Relaxed crystal structures

Os2HfSn (Fm-3m), relaxed in PBE:
{"group": "Fm-3m", "cell": {"a": 6.486}, "sites": [["Os", "8c", 0.25, 0.25, 0.25], ["Hf", "4b", 0.5, 0.5, 0.5], ["Sn", "4a", 0, 0, 0]]}
